Relaxed structures: P-1 In4Sn3O12(100) on C2/m AlNbO4(110)

1 cell of In4Sn3O12(100) on 2 of AlNbO4(110), with [010] along [1-10]; the film is strained by +2.8% and −1.2% in the plane and −0.9% along its normal. The learned potential PET-MAD placed the film on the substrate, for up to three pairs of terminations. DFT then relaxed up to 6 Å on each side of the interface, with the rest of the substrate held and the rest of the film rigid, and the same atoms of each slab alone.

The interface (24 Al, 32 In, 24 Nb, 192 O and 24 Sn atoms), relaxed in r2SCAN+rVV10:
296
Lattice="6.338 0 0 -2.5544 12.3732 0 0 0 57.6" pbc="T T F"
O 3.994 6.161 6.619
O -0.452 12.348 6.619
O 3.838 2.087 6.974
O -0.608 8.274 6.974
O -0.446 4.483 7.091
O 1.446 10.669 7.091
Al 3.798 0.165 7.263
Al -0.648 6.352 7.263
O 5.607 0.463 7.377
O 1.16 6.65 7.377
Nb 5.616 2.739 7.541
Nb 1.17 8.925 7.541
O 1.046 2.178 7.99
O 2.938 8.364 7.99
Nb 2.882 6.098 8.073
Nb -1.564 12.285 8.073
O 2.7 4.307 8.327
O -1.747 10.494 8.327
Al 2.753 2.523 8.563
Al -1.693 8.71 8.563
O 2.998 0.585 8.86
O 4.89 6.772 8.86
O 4.809 2.817 9.189
O 0.363 9.004 9.189
O 0.851 0.338 10.122
O 2.743 6.524 10.122
O 2.631 2.526 10.467
O 4.523 8.712 10.467
Al 2.703 0.57 10.718
Al 4.595 6.756 10.718
O 4.781 4.952 10.973
O 0.335 11.138 10.973
Nb 4.639 3.178 11.108
Nb 0.193 9.364 11.108
O 4.465 0.881 11.25
O 0.019 7.067 11.25
O -0.02 2.6 11.63
O 1.872 8.786 11.63
Nb 6.158 0.302 11.799
Nb 1.712 6.489 11.799
O 1.577 4.705 11.927
O 3.469 10.892 11.927
Al 1.725 2.892 12.146
Al 3.617 9.078 12.146
O 1.836 0.944 12.366
O 3.728 7.13 12.366
O 3.573 3.113 12.7
O -0.873 9.3 12.7
O 6.104 0.693 13.72
O 1.658 6.879 13.72
O 1.504 2.862 14.054
O 3.396 9.049 14.054
Al 1.615 0.914 14.274
Al 3.507 7.101 14.274
O 3.654 5.287 14.493
O -0.792 11.474 14.493
Nb 3.519 3.504 14.621
Nb -0.927 9.69 14.621
O 3.36 1.206 14.79
O -1.087 7.393 14.79
O 5.206 2.94 15.2
O 0.759 9.126 15.2
Nb 5.046 0.642 15.369
Nb 0.6 6.829 15.369
O 0.465 5.045 15.497
O 2.357 11.232 15.497
Al 0.613 3.232 15.716
Al 2.504 9.418 15.716
O 0.724 1.284 15.936
O 2.616 7.471 15.936
O 2.461 3.453 16.271
O -1.985 9.64 16.271
O 4.992 1.033 17.29
O 0.546 7.219 17.29
O 0.391 3.202 17.624
O 2.283 9.389 17.624
Al 0.502 1.254 17.845
Al 2.394 7.441 17.845
O 2.542 5.627 18.063
O -1.904 11.814 18.063
Nb 2.407 3.844 18.191
Nb -2.039 10.03 18.191
O 2.247 1.546 18.36
O 4.139 7.733 18.36
O 4.093 3.28 18.77
O -0.353 9.466 18.77
Nb 3.934 0.982 18.939
Nb -0.512 7.169 18.939
O -0.647 5.386 19.067
O 1.245 11.572 19.067
Al -0.5 3.572 19.286
Al 1.392 9.758 19.286
O 5.949 1.624 19.506
O 1.503 7.811 19.506
O 1.349 3.793 19.841
O 3.241 9.98 19.841
O 3.88 1.373 20.86
O -0.566 7.559 20.86
O -0.721 3.542 21.195
O 1.171 9.729 21.195
Al 5.728 1.595 21.415
Al 1.282 7.781 21.415
O 1.43 5.967 21.634
O 3.321 12.154 21.634
Nb 1.295 4.184 21.761
Nb 3.186 10.371 21.761
O 1.137 1.897 21.93
O 3.019 8.066 21.922
O -1.457 9.785 22.298
O 2.978 3.627 22.39
Nb 2.819 1.334 22.511
Nb 4.699 7.509 22.504
O 4.588 5.721 22.638
O 0.116 11.931 22.582
Al 0.293 10.111 22.795
Al 4.749 3.93 22.886
O 4.848 2.002 23.091
O 0.365 8.111 23.07
O 0.28 4.136 23.446
O 2.121 10.317 23.385
O 4.598 7.859 24.439
O 2.725 1.639 24.46
O -0.004 10.097 24.616
O 4.609 3.906 24.853
Al 0.102 8.109 24.931
Al 4.739 1.925 24.961
O 4.8 0.143 25.108
O 0.311 6.307 25.31
Nb 0.292 4.505 25.39
O 1.845 8.431 25.422
Nb 2.019 10.749 25.376
O 0.167 2.205 25.562
O 3.769 10.26 25.847
O 2.007 3.921 26.056
Nb 3.481 7.901 26.099
Al -0.797 10.517 26.145
Nb 1.903 1.744 26.199
O 3.485 6.104 26.386
O 3.907 2.201 26.609
Al 3.787 4.271 26.601
O -0.887 8.637 26.572
O -0.973 12.293 26.638
O 0.907 10.662 26.861
O -0.618 4.367 27.095
O 3.215 8.629 27.927
O 1.445 2.072 28.142
In 5.522 2.524 28.277
O 3.7 3.884 28.431
O 0.645 7.948 28.547
Sn -1.244 8.515 28.64
O 5.695 0.38 28.695
O 4.751 6.483 28.873
In -1.129 12.346 28.939
In 0.419 5.933 29.047
O -0.769 10.345 29.34
O 0.792 4.038 29.652
Sn 2.578 2.976 29.768
In 1.976 8.869 29.804
O 3.065 0.931 29.949
O 1.938 6.701 30.343
O 5.259 2.365 30.438
O 4.082 8.423 30.508
Sn 5.01 0.317 30.599
Sn 3.866 6.302 30.706
O 2.163 10.676 30.896
O 3.454 4.345 31.048
O -1.867 12.176 31.138
O -0.562 5.781 31.24
Sn -0.105 3.76 31.543
In -1.307 10.062 31.469
O 1.618 2.566 31.642
O 0.585 8.819 31.676
O 4.275 0.406 32.487
In 2.11 0.693 32.499
In 0.932 6.869 32.453
O 3.151 6.635 32.609
In 2.944 3.979 33.044
Sn 1.682 10.171 32.953
O 5.085 3.326 33.137
O 0.988 4.782 33.089
O 3.709 9.578 33.09
O -0.221 10.964 33.135
O 2.864 2.105 34.137
O -0.689 6.853 34.062
O 1.696 8.307 34.11
O 0.616 0.652 34.172
In 4.982 1.455 34.224
Sn 3.756 7.667 34.208
In -0.536 4.773 34.724
O 3.63 5.035 34.682
O 2.28 11.161 34.682
In -1.821 10.961 34.805
O -1.41 9.015 35.444
O -0.058 2.862 35.555
Sn 1.695 1.646 35.727
In 0.47 7.82 35.747
O -0.339 12.006 36.047
O 0.866 5.676 36.093
O 3.185 7.193 36.164
O 4.477 1.071 36.299
Sn 2.844 5.187 36.538
Sn 1.597 11.421 36.601
O 2.519 3.164 36.839
O 1.255 9.416 36.974
O 3.575 10.932 37.045
O 4.78 4.602 37.094
Sn 5.301 2.589 37.412
In 3.971 8.787 37.391
O 0.714 1.371 37.583
O -0.487 7.594 37.695
In -0.076 5.647 38.333
In -1.362 11.835 38.414
O 2.162 5.447 38.457
O 0.81 11.572 38.456
In 2.012 2.78 38.914
Sn 0.685 8.94 38.931
O 4.131 2.13 39.001
O 0.04 3.583 38.968
O 2.746 8.3 39.028
O -1.208 9.754 39.076
O 4.689 5.639 39.985
O 0.735 7.092 40.033
In 4.021 0.24 40.147
O 1.903 0.89 40.059
Sn 2.796 6.453 40.13
O 3.439 11.81 40.094
In 4.841 3.558 40.647
O 2.669 3.82 40.605
O 1.319 9.946 40.605
In 3.556 9.747 40.728
O 3.967 7.8 41.367
O 5.319 1.648 41.478
Sn 0.734 0.431 41.65
In -0.491 6.606 41.67
O -0.095 4.462 42.016
O -1.3 10.791 41.97
O 2.225 5.978 42.087
O 0.962 12.23 42.222
Sn 1.883 3.972 42.46
Sn 0.637 10.207 42.524
O 1.558 1.949 42.762
O 0.294 8.201 42.897
O 3.819 3.387 43.016
O 2.614 9.717 42.968
Sn 4.34 1.374 43.334
In 3.01 7.573 43.314
O 6.091 0.157 43.505
O 4.89 6.379 43.617
In 5.301 4.432 44.256
In 4.015 10.62 44.337
O 1.201 4.232 44.38
O -0.151 10.358 44.379
In 1.051 1.566 44.837
O 3.17 0.916 44.924
O 5.418 2.369 44.891
Sn -0.276 7.726 44.854
O 1.785 7.086 44.951
O 4.169 8.539 44.999
O 3.728 4.424 45.908
O -0.22 5.85 45.928
O -1.611 12.014 45.947
O 2.471 10.587 46.012
Sn 1.814 5.221 46.081
In 0.493 11.389 46.092
O 1.734 2.68 46.485
O 0.38 8.799 46.474
In 3.889 2.313 46.561
In 2.591 8.485 46.618
O 2.946 6.551 47.351
O 4.322 0.417 47.476
In 4.799 5.391 47.525
Sn 3.498 11.621 47.53
O 5.326 3.295 47.845
O 4.083 9.613 47.883
O 1.296 4.776 48.087
O 0.089 11.007 48.196
Sn 0.997 2.783 48.358
Sn -0.269 9.033 48.401
O 0.653 0.749 48.452
O -0.749 7.044 48.494
O 1.646 8.453 48.837
O 2.913 2.189 48.907
Sn 3.319 0.144 49.441
In 1.912 6.298 49.456
O 2.685 11.3 49.578
O 4.018 5.115 49.712
In 4.568 3.126 49.926
In 3.23 9.324 49.933
O 0.317 2.82 50.269
O -1.024 8.945 50.312
In 0.19 0.644 50.547
Sn -1.241 6.821 50.456
O 4.541 1.185 50.766
O 3.212 7.399 50.818
O -0.58 12.168 50.864
O 0.464 6.085 50.959

The strained slab of P-1 In4Sn3O12(100) alone (32 In, 96 O and 24 Sn atoms), relaxed in r2SCAN+rVV10:
152
Lattice="6.338 0 0 -2.5544 12.3732 0 0 0 36" pbc="T T F"
O 3.022 9.308 6.583
O 4.054 3.233 6.686
O 0.272 8.011 6.725
O 1.495 1.849 6.781
In 5.841 2.384 6.993
Sn -1.61 8.583 7.09
O 4.502 6.466 7.226
O 5.721 0.214 7.28
In 0.244 6.078 7.607
In -1.089 12.278 7.621
O -0.544 10.291 7.836
O 0.788 4.106 7.965
Sn 2.712 2.877 8.106
In 1.573 9.098 8.096
O 3.127 0.838 8.629
O 1.833 6.942 8.702
O 4.232 8.36 9.045
O 5.391 2.276 9.086
Sn 3.747 6.37 9.133
Sn 5.04 0.245 9.181
O 3.39 4.397 9.339
O 2.182 10.631 9.458
O -0.607 5.79 9.651
O -1.841 12.108 9.698
Sn -0.019 3.786 10.003
In -1.305 10.013 10.019
O 1.705 2.611 10.064
O 0.539 8.848 10.183
In 0.888 6.914 10.917
O 4.302 0.355 11.049
In 2.148 0.715 10.981
O 3.104 6.609 11.06
In 2.985 4.013 11.444
O 1.008 4.818 11.521
Sn 1.672 10.174 11.456
O 5.088 3.387 11.581
O 3.702 9.547 11.601
O -0.225 10.972 11.656
O -0.694 6.863 12.534
O 0.611 0.662 12.643
O 2.859 2.115 12.608
O 1.691 8.317 12.582
In 4.977 1.465 12.696
Sn 3.751 7.678 12.679
In -0.541 4.783 13.196
O 3.625 5.045 13.153
O 2.275 11.171 13.154
In -1.826 10.972 13.277
O -1.415 9.025 13.916
O -0.063 2.872 14.027
Sn 1.69 1.656 14.199
In 0.465 7.83 14.219
O -0.344 12.016 14.518
O 0.861 5.686 14.565
O 3.18 7.203 14.636
O 4.472 1.081 14.771
Sn 2.839 5.197 15.009
Sn 1.592 11.431 15.073
O 2.514 3.174 15.311
O 1.25 9.426 15.446
O 3.57 10.942 15.517
O 4.775 4.612 15.565
Sn 5.296 2.599 15.883
In 3.966 8.797 15.863
O 0.709 1.381 16.054
O -0.492 7.604 16.166
In -0.081 5.657 16.805
O 2.157 5.457 16.928
O 0.805 11.582 16.928
In -1.367 11.845 16.886
In 2.007 2.79 17.385
O 0.035 3.593 17.439
Sn 0.68 8.95 17.403
O 4.126 2.14 17.473
O 2.741 8.31 17.5
O -1.213 9.764 17.548
O 1.898 0.9 18.531
O 4.684 5.649 18.457
O 0.73 7.102 18.505
In 4.016 0.25 18.619
Sn 2.79 6.463 18.602
O 3.434 11.82 18.566
In 4.836 3.568 19.119
O 2.664 3.83 19.076
O 1.314 9.956 19.076
In 3.551 9.757 19.2
O 3.962 7.81 19.838
O 5.314 1.658 19.95
Sn 0.729 0.441 20.122
In -0.496 6.616 20.142
O -1.305 10.801 20.441
O -0.1 4.471 20.488
O 2.22 5.988 20.559
O 0.957 12.24 20.694
Sn 1.878 3.982 20.932
Sn 0.632 10.217 20.995
O 1.553 1.959 21.233
O 0.289 8.211 21.369
O 2.609 9.727 21.44
O 3.814 3.397 21.488
Sn 4.335 1.384 21.806
In 3.005 7.583 21.786
O 6.086 0.167 21.977
O 4.885 6.389 22.089
In 5.296 4.442 22.728
In 4.01 10.63 22.809
O 1.196 4.242 22.851
O -0.156 10.368 22.851
In 1.046 1.576 23.308
Sn -0.281 7.736 23.326
O 3.165 0.926 23.395
O 5.413 2.379 23.362
O 1.78 7.096 23.423
O 4.164 8.549 23.471
O 3.723 4.434 24.38
O -0.225 5.86 24.4
O -1.616 12.024 24.418
O 2.465 10.597 24.484
Sn 1.809 5.231 24.553
In 0.488 11.399 24.564
O 0.375 8.809 24.945
In 3.884 2.323 25.032
O 1.729 2.69 24.956
In 2.586 8.495 25.09
O 2.941 6.561 25.823
O 4.317 0.427 25.947
In 4.794 5.401 25.997
Sn 3.493 11.631 26.002
O 5.321 3.305 26.316
O 4.078 9.623 26.355
O 1.291 4.785 26.558
O 0.084 11.017 26.668
Sn 0.992 2.793 26.83
O 0.648 0.759 26.924
Sn -0.274 9.043 26.873
O -0.754 7.054 26.965
O 1.641 8.463 27.308
O 2.908 2.199 27.378
Sn 3.314 0.154 27.912
In 1.907 6.308 27.928
O 2.68 11.31 28.05
O 4.013 5.125 28.184
In 4.563 3.136 28.398
In 3.225 9.334 28.404
O 0.312 2.83 28.741
O -1.029 8.955 28.784
Sn -1.246 6.831 28.928
In 0.185 0.654 29.019
O 4.536 1.195 29.238
O 3.207 7.409 29.29
O -0.585 12.178 29.336
O 0.459 6.095 29.43
